Computed properties of CsBaAs (P-62m)

CsBaAs was built from KBaSb (P-62m; itself a constructed crystal) by replacing Sb by As, then replacing K by Cs.

Structure relaxed by PBEsol in the program GPAW. Relaxed separately: the hybrid HSE06 (VASP), the machine-learned potential SevenNet-0 and r2SCAN (VASP).

Computing times, on virtual CPUs of a shared Intel Xeon server
Method | k-points | One run
PBEsol (GPAW) | 4×4×5 | 2.4 min on 2 CPUs
r2SCAN (VASP) | 4×4×5 | not given
MS-B86bl (VASP) | 4×4×5 | not given
HSE06 (VASP) | 2×2×3 | not given
SevenNet-0 | n/a | under 1 s on 1 CPU
One run is the wall time to compute the 9-atom cell from scratch, at fixed geometry with those k-points, plus any analysis of its bands, orbitals and charges, which differs between methods. Semilocal runs correct the energies, forces and stresses of HSE06 (VASP) for a coarse k-mesh, and a single run's time leaves them out.

A machine-learned potential finds that this structure, once disturbed, distorts and gains at least 162 meV per atom. The HSE06 k-mesh is coarse, which can put its gap about 0.1 eV off.

{"space_group": "P-62m (No. 189)", "abc_angstrom": [8.908, 8.908, 4.974], "angles": [90, 90, 120], "sites": [["Cs", "3f", 0, 0.2529, 0], ["As", "1b", 0, 0, 0.5], ["As", "2c", 0.3333, 0.6667, 0], ["Ba", "3g", 0, 0.5959, 0.5]]}

Property | PBEsol | HSE06 | SevenNet-0 | r2SCAN
Band gap (eV) | 0.00 | 0.60 | n/a | 0.37
Formation energy (eV/atom) | −0.563 | −0.634 | −0.572 | −0.731
Volume per atom (Å³) | 37.98 | 39.90 | 41.58 | 39.97
Harmonic-mean electron mass (m_e) | n/a | 0.201 | n/a | 0.222
Harmonic-mean hole mass (m_e) | n/a | 0.36 | n/a | n/a
Highest TO phonon at Γ (cm⁻¹) | 149 | n/a | 104 | 149

It has no band gap in PBEsol. Hartree-Fock in the program VASP has no result, as it failed a test of convergence.

At 0 K, PBEsol finds it unstable, with imaginary vibration at the zone centre (down to 50i cm⁻¹).